Relaxed surfaces of KC2O3N10H3 (P21/c)

Miller indices refer to the conventional cell with roughly a = 6.3 Å, b = 18.2 Å, c = 7.8 Å, beta = 95.5°. A slab's termination, or an adsorbate's site, needn't be the most stable one. Unless it was free, the lattice is the bulk crystal's, which may come from another functional.

A (122) slab (32 C, 48 H, 16 K, 160 N and 48 O atoms), relaxed in r2SCAN:
304
Lattice="15.414 0 0 -4.5521 19.3364 0 0 0 27.0808" pbc="T T F"
O 6.798 3.965 8.025
N -0.082 4.756 8.046
N 2.577 3.98 8.102
N 3.889 3.993 8.113
O 8.655 2.898 8.325
N 8.011 3.955 8.292
H 12.421 4.401 8.265
H 10.889 4.537 8.348
N 4.262 5.234 8.321
N -1.189 5.341 8.279
C 2.222 5.26 8.31
O 10.513 12.504 8.277
O -2.947 13.44 8.34
N 0.038 13.525 8.282
N 1.352 13.54 8.291
O 11.608 3.895 8.421
H 5.266 5.556 8.412
N 0.89 5.651 8.376
N 8.709 5.076 8.548
N 3.255 6.081 8.454
N 11.243 13.484 8.463
N 3.983 14.251 8.503
H 6.881 14 8.617
N -0.352 14.722 8.637
C 7.989 6.197 8.689
N 6.675 6.479 8.686
O 7.662 13.431 8.673
H 8.426 14.026 8.651
C 1.685 14.789 8.668
N 5.099 14.841 8.682
N -1.018 6.593 8.757
C 0.301 6.809 8.828
N 10.989 6.955 8.834
N 10.581 14.623 8.821
H -1.364 15.021 8.751
N 3.018 15.17 8.787
K 5.447 1.703 8.893
N 0.641 15.568 8.896
N 8.622 7.388 8.959
N 6.549 7.787 8.956
K 3.155 11.449 8.98
H 13.015 7.397 9.126
N 7.679 8.359 9.122
C 11.342 15.686 9.094
N -2.747 15.921 9.145
N 4.944 16.117 9.074
C 3.624 16.347 9.149
C 9.957 7.713 9.17
N 11.996 7.71 9.248
N 1.071 7.842 9.217
N 8.38 16.486 9.266
H 6.375 17.031 9.333
H 3.203 8.333 9.402
H 4.739 8.536 9.421
K 10.732 1.623 9.488
N 10.747 16.878 9.451
N -2.585 17.203 9.523
N 7.381 17.333 9.453
C 9.419 17.267 9.525
N 2.875 17.406 9.502
K 8.519 11.142 9.603
H 0.709 17.905 9.64
O 3.9 8.943 9.693
N -3.695 17.8 9.713
H -0.813 18.133 9.693
O 4.776 18.632 9.673
N 11.625 8.844 9.787
N 0.426 8.888 9.755
N 10.311 8.873 9.751
N 3.541 18.538 9.775
N 7.759 18.541 9.8
O 0.04 18.587 9.804
O -0.805 8.933 9.87
N 9.071 18.527 9.856
O 7.397 0.166 10.133
O 1.152 9.825 10.147
O 5.36 11.718 10.746
O 3.366 2.005 10.836
O 1.424 2.913 11.146
N 2.658 2.99 11.108
O 6.154 2.929 11.23
N 12.577 2.918 11.27
N 13.889 2.935 11.268
H 7.019 3.362 11.322
H 5.496 3.635 11.331
N 9.922 3.631 11.341
O 2.504 12.583 11.324
N 3.324 4.131 11.361
N 11.456 12.544 11.391
N 6.014 12.586 11.353
N 10.146 12.576 11.427
N 8.803 4.206 11.542
C 12.214 4.19 11.516
N 14.254 4.17 11.508
H 1.632 12.974 11.504
H -0.155 4.498 11.573
N 10.879 4.56 11.6
H 3.153 13.255 11.582
K 0.109 0.544 11.706
N 13.241 5.009 11.673
C 2.572 5.195 11.684
N 1.254 5.436 11.749
O 7.198 12.406 11.668
N -1.285 13.156 11.655
N 5.343 13.708 11.67
K -2.187 10.331 11.789
N -0.16 13.741 11.793
N 8.951 5.486 11.93
C 11.842 13.746 11.851
N 9.804 13.752 11.889
C 10.269 5.732 11.98
N 5.544 5.912 11.957
N 3.183 6.372 12.046
N -2.231 14.085 11.952
H 8.8 14.086 11.992
N 1.106 6.715 12.143
C 6.083 14.728 12.129
H 7.567 6.352 12.236
C 4.517 6.706 12.225
N 10.831 14.537 12.178
N -0.295 15.027 12.172
K 5.3 0.479 12.277
N 6.557 6.686 12.319
N 11.017 6.788 12.333
N 2.226 7.296 12.328
K 3.046 10.059 12.303
N 7.399 14.948 12.272
C -1.612 15.269 12.274
N 3.115 15.462 12.322
H 1.093 15.962 12.387
H 13.146 7.251 12.527
N 5.471 15.898 12.51
N 2.097 16.294 12.491
H -0.741 7.479 12.582
N -2.356 16.345 12.572
C 4.137 16.272 12.554
N 4.883 7.901 12.723
O 9.11 7.962 12.702
N 7.545 16.211 12.71
N 6.194 7.86 12.773
N 10.347 7.875 12.758
H 10.906 16.857 12.776
N 2.454 17.514 12.803
N 3.767 17.531 12.849
O -1.589 7.855 12.864
N 6.425 16.802 12.865
H 9.379 17.065 12.886
N -1.679 17.464 12.882
O 10.228 17.534 12.919
O -0.445 17.479 13.014
O -2.365 18.483 13.049
O 11.045 8.798 13.205
O -0.183 10.538 13.876
O 13.227 0.853 14.032
O 11.307 1.857 14.067
O 0.634 1.802 14.161
N 7.095 1.806 14.232
N 12.541 1.873 14.199
H 1.482 2.271 14.195
N 4.437 2.534 14.216
O 12.451 11.482 14.217
N 8.408 1.822 14.278
H -0.044 2.479 14.305
N 0.515 11.461 14.322
N 4.668 11.476 14.307
N 3.317 3.125 14.371
O 1.751 11.374 14.379
N 5.978 11.436 14.358
N 13.218 2.992 14.509
C 6.725 3.064 14.527
H 11.603 11.858 14.499
N 8.764 3.042 14.59
N 5.391 3.438 14.571
H -2.284 12.086 14.554
H 9.769 3.374 14.694
N -0.155 12.548 14.747
N 7.747 3.874 14.759
C 12.474 4.068 14.807
N 3.463 4.389 14.809
K 7.816 9.277 14.778
N 8.636 12.04 14.752
N 4.305 12.651 14.762
H 3.295 12.985 14.845
K 5.562 18.857 14.804
N 11.157 4.31 14.908
N 0.031 4.799 14.903
C 6.344 12.63 14.856
N 9.756 12.621 14.938
C 4.779 4.608 14.952
N 7.679 12.965 15.035
H 2.062 5.251 15.088
N 13.093 5.251 15.129
N 5.318 13.424 15.124
C 0.593 13.604 15.101
C -0.98 5.591 15.23
N 1.058 5.584 15.191
N 1.911 13.851 15.151
N 11.022 5.595 15.288
K 13.049 9.005 15.292
N 9.608 13.9 15.332
N 5.519 5.629 15.411
N 12.147 6.181 15.426
O 3.664 6.93 15.413
C 8.29 14.142 15.397
N -2.38 14.327 15.408
K 10.753 18.793 15.375
H 7.709 6.081 15.498
N -0.017 14.776 15.481
H 11.017 14.838 15.508
N 2.059 15.131 15.539
H 9.23 6.362 15.577
C -1.352 15.147 15.565
N -3.392 15.167 15.573
N -0.594 6.792 15.69
N 0.716 6.76 15.654
N 4.847 6.751 15.727
N 7.538 15.205 15.72
N 0.94 15.706 15.74
H 5.366 15.702 15.75
O 8.358 6.754 15.757
H 3.843 15.974 15.759
N -3.027 16.401 15.813
N -1.715 16.418 15.811
O 4.708 16.407 15.851
O 9.437 16.423 15.935
N 8.204 16.347 15.973
O 7.496 17.332 16.245
O 5.502 7.618 16.335
O 9.71 9.511 16.934
O 3.465 19.17 16.947
N 1.791 0.81 17.225
O 11.666 10.403 17.211
O 10.822 0.75 17.277
N 3.102 0.796 17.281
N 7.321 0.798 17.305
N 10.436 10.449 17.326
N -0.763 10.492 17.293
N 0.551 10.464 17.33
O 6.086 0.704 17.407
H 11.675 1.204 17.387
H 10.153 1.431 17.441
N 14.557 1.536 17.367
O 6.961 10.393 17.388
K 2.343 8.194 17.478
N 7.987 1.931 17.579
N 3.481 2.003 17.628
C 1.443 2.069 17.556
N 13.447 2.133 17.557
N 0.115 2.458 17.63
K 0.13 17.713 17.592
H 4.487 2.306 17.748
H 6.123 10.801 17.66
H 7.658 11.003 17.678
N 2.481 2.851 17.815
N -1.134 11.626 17.833
C 7.238 2.989 17.932
N 13.609 3.415 17.936
N 9.791 11.494 17.864
C 0.905 11.624 17.911
N 5.918 3.22 18.007
C -0.48 3.651 17.987
N 3.182 10.977 17.959
H -2.153 11.939 17.955
K 7.707 7.887 18.101
N 4.313 11.549 18.125
N 2.24 11.948 18.121
N 10.221 3.768 18.185
N -0.127 12.382 18.247
K 5.415 17.633 18.187
N 7.844 4.167 18.294
H 12.226 4.315 18.33
N 0.281 4.713 18.26
C 10.561 12.528 18.253
N 11.88 12.744 18.324
N 5.763 4.495 18.399
C 9.177 4.547 18.413
N 11.214 4.614 18.444
H 2.436 5.311 18.429
O 3.2 5.905 18.408
N 4.187 12.858 18.395
C 2.873 13.139 18.391
H 3.981 5.336 18.464
N 2.153 14.26 18.533
N 6.879 5.086 18.577
N -0.381 5.853 18.618
N 7.607 13.255 18.627
O 13.809 5.897 18.741
N 9.971 13.685 18.705
H 5.596 13.781 18.669
H -0.027 14.799 18.733
O -0.746 15.441 18.66
N 9.51 5.796 18.79
N 10.824 5.812 18.799
O 0.349 6.833 18.804
N 12.051 13.995 18.801
N 6.6 14.102 18.76
C 8.64 14.076 18.771
H -1.559 14.935 18.816
N 2.85 15.382 18.789
O 2.207 16.439 18.756
N 10.944 14.581 19.035
N 6.973 15.343 18.968
N 8.285 15.356 18.979
O 4.064 15.371 19.056

A (111) slab (24 C, 36 H, 12 K, 120 N and 36 O atoms), relaxed in r2SCAN:
228
Lattice="10.488 0 0 4.1839 18.8382 0 0 0 29.1921" pbc="T T F"
N 5.563 9.415 8.035
N 1.997 3.962 8.052
N 9.136 13.291 8.11
N 11.197 3.836 8.222
N 10.774 14.974 8.222
N 2.285 5.218 8.32
N 4.577 9.003 8.263
C 11.088 16.254 8.277
N 12.349 16.705 8.272
N 10.17 17.316 8.316
O 12.252 18.081 8.284
N 10.865 18.377 8.323
O 6.333 0.713 8.354
H 3.237 5.555 8.384
C 9.503 14.572 8.435
K 3.615 1.377 8.478
K 11.577 12.205 8.536
N 7.889 13.142 8.482
C 10.765 5.059 8.611
N 11.739 5.96 8.683
N 8.534 4.276 8.831
H 2.22 8.919 8.775
N 9.439 5.3 8.933
N 7.522 14.281 9.002
N 8.471 15.22 9.012
O 11.922 9.339 9.133
H 11.261 8.632 9.221
N 7.443 4.731 9.304
H 6.583 14.452 9.4
C 8.816 6.394 9.506
H 8.161 17.178 9.514
N 7.548 6.013 9.723
H 5.757 3.627 9.779
N 9.52 7.505 9.757
O 5.191 12.692 9.934
O 7.704 17.962 9.878
O 4.936 3.155 9.999
O 3.303 11.624 9.955
N 3.972 12.675 10.087
H 6.838 17.599 10.144
N 5.167 15.305 10.21
H 4.354 3.806 10.417
H 6.2 6.778 10.442
N 8.858 8.486 10.417
N 3.245 13.762 10.427
C 3.917 14.922 10.509
N 5.246 16.618 10.489
O 7.635 8.454 10.599
N 4.238 6.156 10.826
N 5.246 7.022 10.847
O 9.556 9.422 10.82
O 2.328 1.958 10.874
N 4.151 17.091 10.943
N 13.77 16.048 10.979
O 10.915 12.507 11.117
N 2.199 4.113 11.237
H 11.41 13.336 11.22
N 1.614 2.904 11.261
N 4.958 8.155 11.436
H 10.013 12.734 11.4
C 12.463 16.295 11.359
C 3.303 6.849 11.467
O 10.938 2.728 11.635
N 11.538 15.371 11.568
N 12.018 17.549 11.565
C 1.467 5.138 11.706
N 2.03 6.39 11.769
N 3.711 8.074 11.839
K 4.651 0.68 11.927
K 12.062 10.181 11.874
N 10.498 16.124 11.897
N 10.757 17.408 11.906
H 9.552 15.706 12.139
N 10.707 5.275 12.174
N 8.359 13.418 12.161
N 11.605 7.258 12.287
N 8.085 2.577 12.446
H 9.366 4.239 12.393
N 7.298 12.749 12.382
N 10.555 6.573 12.512
N 8.226 14.715 12.495
N 8.403 3.84 12.58
K 9.971 0.381 12.841
N 6.822 2.463 12.787
K 6.873 9.94 12.849
N 4.742 11.916 12.92
N 6.396 13.63 12.889
N 7.408 4.607 13.002
C 6.977 14.873 12.955
C 6.441 3.709 13.124
C 5.113 13.185 13.166
O 8.098 17.22 13.195
N 3.481 11.858 13.271
H 8.818 7.268 13.381
N 6.257 15.916 13.405
N 6.887 17.099 13.439
N 4.254 2.956 13.632
N 5.154 3.976 13.569
H 7.351 6.923 13.728
N 3.149 13.05 13.702
N 4.138 13.931 13.665
O 6.185 18.08 13.746
O 8.02 7.62 13.803
N 3.194 3.449 14.14
C 4.573 5.115 14.079
N 5.285 6.247 14.148
H 12.676 13.307 14.062
H 4.154 16.263 14.071
O 11.219 11.535 14.216
O 9.309 10.52 14.332
O 13.98 16.915 14.348
N 3.326 4.757 14.428
N 10.016 11.522 14.504
H 1.478 2.439 14.605
H 13.194 16.399 14.587
N 4.656 7.316 14.688
O 0.692 1.923 14.844
N 11.345 14.082 14.765
O 5.363 8.318 14.86
O 3.453 7.303 14.976
N 9.387 12.591 15.044
H 10.517 2.575 15.121
H 1.996 5.531 15.13
C 10.099 13.723 15.113
N 11.478 15.389 15.052
O 8.487 0.759 15.446
O 6.652 11.218 15.389
N 10.534 4.907 15.528
N 11.522 5.789 15.49
H 7.321 11.915 15.465
N 9.517 14.862 15.623
N 10.418 15.883 15.56
N 7.785 1.739 15.753
N 8.415 2.923 15.787
H 5.854 11.57 15.811
N 11.191 6.981 15.922
O 6.574 1.618 15.997
C 9.559 5.653 16.026
C 8.231 15.129 16.069
C 7.695 3.965 16.237
N 7.264 14.231 16.19
N 8.275 5.208 16.303
N 9.929 6.922 16.273
K 7.798 8.898 16.344
N 7.849 16.375 16.405
K 4.701 18.457 16.351
N 6.269 14.998 16.612
N 6.446 4.123 16.697
N 4.117 12.266 16.68
N 6.587 16.261 16.746
N 7.374 6.089 16.81
H 5.306 14.599 16.799
N 3.066 11.58 16.905
N 6.313 5.42 17.032
N 3.965 13.563 17.018
H 5.12 3.132 17.053
N 3.914 1.43 17.286
N 4.174 2.714 17.295
K 2.61 8.657 17.318
K 10.02 18.158 17.265
N 10.961 10.764 17.353
N 12.642 12.448 17.424
C 13.205 13.7 17.486
N 2.654 1.289 17.627
N 3.134 3.467 17.624
O 3.734 16.11 17.557
C 11.369 11.989 17.725
C 2.209 2.543 17.833
H 4.659 6.104 17.792
N 9.714 10.683 17.756
N 13.058 15.934 17.931
H 3.262 5.503 17.972
N 12.472 14.725 17.955
O 3.757 6.331 18.075
N 10.521 1.747 18.249
N 0.902 2.79 18.213
N 9.426 11.816 18.345
O 12.344 16.88 18.318
O 5.116 9.416 18.372
N 10.434 12.682 18.367
O 7.037 10.384 18.593
N 9.426 2.22 18.704
C 10.754 3.916 18.683
N 11.427 5.076 18.765
N 5.814 10.352 18.775
H 8.471 12.061 18.75
H 10.318 15.032 18.775
H 7.834 1.239 19.048
N 9.505 3.533 18.982
N 10.699 6.163 19.105
O 11.369 7.214 19.237
O 9.736 15.683 19.193
O 6.967 0.876 19.315
O 9.48 6.146 19.258
N 5.152 11.333 19.435
H 8.915 15.211 19.413
N 7.124 12.825 19.469
H 6.51 1.66 19.679
C 5.856 12.444 19.686
H 8.088 4.386 19.793
N 7.229 14.107 19.889
H 3.41 10.206 19.971
O 2.75 9.499 20.059
N 6.201 3.618 20.18
N 7.15 4.557 20.19
N 5.233 13.538 20.259
H 12.452 9.919 20.417
N 6.138 14.562 20.361
N 2.933 12.878 20.509
C 3.907 13.78 20.581
N 6.783 5.697 20.71
K 3.095 6.633 20.656
K 11.057 17.461 20.714
C 5.169 4.266 20.757
H 11.435 13.283 20.808
O 8.339 18.126 20.838
N 3.807 0.461 20.869
O 2.42 0.757 20.908
N 4.502 1.522 20.876
N 2.323 2.133 20.92
C 3.584 2.584 20.915
N 10.095 9.835 20.929
N 12.387 13.62 20.873
N 3.898 3.864 20.97
N 3.475 15.003 20.97
N 5.536 5.547 21.083
N 12.674 14.877 21.14
N 9.108 9.423 21.157

A (011) slab (16 C, 24 H, 8 K, 80 N and 24 O atoms), relaxed in r2SCAN with the first 80 atoms held:
152
Lattice="6.3113 0 0 -0.6414 19.8547 0 0 0 31.879" pbc="T T F"
N 5.22 0.29 12.223
N 3.347 3.24 12.252
N 3.606 10.404 12.415
N 1.733 13.354 12.444
C 2.361 12.17 12.501
N 3.462 1.972 12.692
H 1.721 4.344 12.654
O 0.928 4.89 12.779
O 4.509 18.062 12.899
N 3.952 19.171 12.911
N 2.637 10.064 13.172
N 1.822 11.151 13.252
H -0.085 14.294 13.285
O 5.704 15.098 13.431
H 0.406 4.444 13.463
O 2.891 19.362 13.522
H 2.212 1.348 13.653
O 4.83 6.331 13.676
K 1.34 7.474 13.745
K 1.02 17.327 13.777
H 4.911 14.813 13.913
C 0.704 11.096 14.071
N -0.211 12.05 14.172
N 1.344 1.236 14.252
N 0.531 2.257 14.484
N 4.273 5.578 14.49
N 4.899 4.409 14.724
N 0.971 0.117 14.822
N 0.463 10.038 14.865
O 3.211 5.89 15.048
N 3.285 14.347 14.992
N 5.288 11.517 15.073
C 5.928 1.675 15.246
N 2.316 15.13 15.265
H 4.42 12.029 15.403
N 6.169 0.371 15.47
C 4.271 3.553 15.545
N 5.661 10.334 15.494
N 3.17 13.156 15.61
N 4.81 2.308 15.77
N 1.502 14.441 16.109
N 3.141 3.593 16.269
C 2.041 13.196 16.334
N 0.65 6.415 16.385
N 0.143 16.378 16.409
H 1.891 4.72 16.476
N 3.995 1.619 16.614
C 0.383 15.074 16.633
N 1.023 5.232 16.806
O 3.1 10.859 16.831
N 3.026 2.402 16.887
N 5.848 6.712 17.014
N 5.341 16.632 17.057
N 1.412 12.341 17.155
N 2.039 11.172 17.39
N 5.78 14.492 17.395
N 4.968 15.513 17.627
N 0.211 4.699 17.707
C 5.608 5.653 17.808
H 1.4 1.936 17.966
K 4.971 9.276 18.134
K 4.65 19.277 18.102
O 1.482 10.418 18.203
H 4.1 15.401 18.226
O 0.608 1.651 18.449
H 5.905 12.305 18.416
O 2.779 17.242 18.357
H 0.085 2.455 18.594
N 4.489 5.598 18.627
N 3.674 6.685 18.707
N 1.718 17.433 18.968
O 1.161 18.542 18.98
O 5.383 11.859 19.1
H 4.59 12.405 19.225
N 2.85 14.777 19.187
N 4.578 3.395 19.435
C 3.95 4.58 19.378
N 2.706 6.345 19.464
N 2.964 13.509 19.627
N 1.092 16.459 19.656
N 4.064 11.028 7.914
N 3.112 11.849 8.151
N 3.885 9.83 8.517
N 2.232 11.179 8.954
H 2.482 1.799 9.198
N 1.27 3.436 9.19
C 2.734 9.914 9.18
N 0.901 13.155 9.202
C 1.118 11.844 9.438
N 1.654 2.238 9.573
O 3.628 7.482 9.662
N 0.168 3.68 9.841
N -0.225 13.425 9.818
N 2.049 9.071 9.997
N 2.593 7.88 10.213
N 0.176 11.287 10.19
N 5.683 12.315 10.39
N 0.863 1.643 10.462
C -0.055 2.585 10.605
H 1.115 18.855 10.676
K 5.668 6.353 10.912
K 5.47 15.933 10.872
O 1.981 7.142 11.037
H 4.804 12.229 10.951
H 0.262 9.21 11.226
O 0.435 18.408 11.184
O 3.476 14.185 11.261
N 5.136 2.501 11.42
H -0.182 19.117 11.441
N 4.313 3.59 11.501
N 2.373 14.336 11.8
O 1.788 15.443 11.781
O -0.256 8.826 11.954
H 5.246 9.358 12.01
N 3.491 11.674 11.978
C 4.597 1.48 12.17
C 1.714 15.269 19.709
N 2.82 5.075 19.901
H 1.065 7.391 19.869
O 0.256 7.923 19.925
O 4.524 1.306 20.098
N 3.938 2.413 20.079
N 1.998 13.16 20.378
H -0.459 17.487 20.438
N 1.175 14.248 20.459
O 2.836 2.564 20.618
H 6.049 7.539 20.653
O 5.234 18.196 20.695
O 4.331 9.607 20.842
H 1.508 4.52 20.928
K 0.841 0.816 21.007
K 0.643 10.396 20.967
H 4.555 17.749 21.203
C 0.055 14.164 21.274
N 5.448 15.106 21.417
N 0.628 4.434 21.489
N -0.176 5.462 21.689
N 3.719 8.869 21.666
N 4.262 7.678 21.882
N -0.168 13.07 22.038
N 0.225 3.324 22.061
O 2.684 9.267 22.217
N 4.657 14.512 22.306
C 5.193 4.905 22.441
N 5.41 3.594 22.677
C 3.577 6.835 22.699
N 5.042 13.313 22.689
H 3.829 14.951 22.681
N 4.08 5.57 22.925
N 2.426 6.919 23.362
N 3.199 4.9 23.728
N 2.247 5.722 23.965

A (100) slab (16 C, 24 H, 8 K, 80 N and 24 O atoms), relaxed in r2SCAN with the first 52 atoms held:
152
Lattice="7.8784 0 0 0 18.2359 0 0 0 28.6414" pbc="T T F"
N 7.35 12.347 12.159
N 3.411 15.007 12.159
K 1.466 0.04 12.318
K 5.405 9.078 12.318
H 3.142 11.521 12.515
H 7.081 15.833 12.515
N 6.5 3.162 12.802
N 2.561 5.956 12.802
O 6.696 0.982 12.887
N 2.425 3.613 12.88
N 6.364 5.505 12.88
O 2.757 8.136 12.887
H 6.775 12.687 12.983
H 2.835 14.667 12.983
N 6.203 1.995 13.406
C 6.035 4.273 13.394
C 2.095 4.845 13.394
N 2.264 7.122 13.406
N 1.857 2.646 13.651
N 5.796 6.472 13.651
N 2.206 12.376 14.07
N 6.145 14.978 14.07
O 5.821 11.048 14.23
N 6.039 13.64 14.177
N 2.1 13.714 14.177
O 1.882 16.306 14.23
O 5.482 1.93 14.412
O 1.543 7.188 14.412
N 5.265 4.522 14.465
N 1.325 4.596 14.465
N 1.219 3.258 14.571
N 5.159 5.86 14.571
N 1.568 11.764 14.99
N 5.507 15.59 14.99
N 5.101 11.113 15.235
C 5.269 13.391 15.247
C 1.33 13.963 15.247
N 1.162 16.24 15.235
H 4.529 3.569 15.659
H 0.59 5.549 15.659
O 4.608 10.1 15.754
N 4.804 12.28 15.84
N 1.001 12.731 15.761
N 4.94 14.623 15.761
N 0.865 15.074 15.84
O 0.668 17.254 15.754
H 0.283 2.403 16.126
H 4.222 6.715 16.126
K 1.959 9.158 16.323
K 5.899 18.196 16.323
N 3.954 3.229 16.483
N 0.015 5.889 16.483
N 2.673 12.748 7.762
N 6.612 14.605 7.762
N 6.485 13.276 7.933
N 2.545 14.077 7.933
O 6.364 10.662 8.201
O 2.425 16.692 8.201
N 2.029 12.076 8.636
N 5.968 15.278 8.636
C 5.697 13.1 8.995
C 1.758 14.253 8.995
N 5.59 10.811 9.129
N 1.65 16.543 9.129
N 1.425 12.993 9.455
N 5.364 14.361 9.455
H 0.199 2.339 9.589
H 4.138 6.779 9.589
N 5.224 12.003 9.637
N 1.285 15.35 9.637
O 5.061 9.812 9.719
O 1.122 17.542 9.719
H 5.447 3.327 9.774
H 1.508 5.791 9.774
K 2.379 9.525 9.762
K 6.318 17.829 9.762
O 7.194 2.328 9.969
O 3.255 6.79 9.969
N 4.608 3.143 10.324
N 0.669 5.975 10.324
N 4.2 1.907 10.485
N 0.261 7.211 10.485
C 0.649 12.521 10.492
C 4.588 14.833 10.492
N 0.413 11.201 10.675
N 4.353 16.153 10.675
H 7.287 2.64 10.887
H 3.348 6.478 10.887
N 4.051 4.027 11.143
N 0.112 5.091 11.143
H 4.028 11.586 11.236
H 0.089 15.768 11.236
N 3.297 1.944 11.428
N 7.236 7.174 11.428
N 0.068 13.272 11.416
N 4.008 14.082 11.416
N 7.536 11.121 11.747
N 3.596 16.233 11.747
C 3.234 3.234 11.822
C 7.173 5.884 11.822
O 3.537 10.977 11.82
O 7.476 16.377 11.82
O 7.767 1.859 16.822
O 3.827 7.259 16.822
C 0.192 12.352 16.82
C 4.131 15.002 16.82
N 3.768 2.003 16.895
N 7.707 7.115 16.895
N 3.357 4.154 17.226
N 7.296 4.964 17.226
N 0.128 11.062 17.213
N 4.067 16.292 17.213
H 7.276 2.468 17.405
H 3.336 6.65 17.405
N 7.253 13.145 17.499
N 3.313 14.208 17.499
H 4.017 11.758 17.754
H 0.078 15.596 17.754
N 3.012 2.083 17.966
N 6.951 7.035 17.966
C 2.777 3.403 18.149
C 6.716 5.715 18.149
N 7.104 11.025 18.157
N 3.165 16.329 18.157
N 6.696 12.261 18.318
N 2.756 15.093 18.318
O 4.11 11.446 18.672
O 0.17 15.908 18.672
K 1.047 0.407 18.88
O 6.243 0.694 18.923
O 2.303 8.424 18.923
K 4.986 8.711 18.88
H 5.857 12.445 18.868
H 1.917 14.909 18.868
N 6.079 2.885 19.005
N 2.14 6.233 19.005
H 3.226 11.457 19.053
H 7.166 15.897 19.053
N 2.001 3.875 19.187
N 5.94 5.243 19.187
N 5.714 1.693 19.513
N 1.775 7.425 19.513
C 5.607 3.982 19.647
C 1.668 5.135 19.647
N 1.397 2.958 20.005
N 5.336 6.16 20.005
O 4.94 1.544 20.44
O 1 7.574 20.44
N 4.819 4.159 20.708
N 0.88 4.959 20.708
N 0.752 3.63 20.88
N 4.692 5.488 20.88
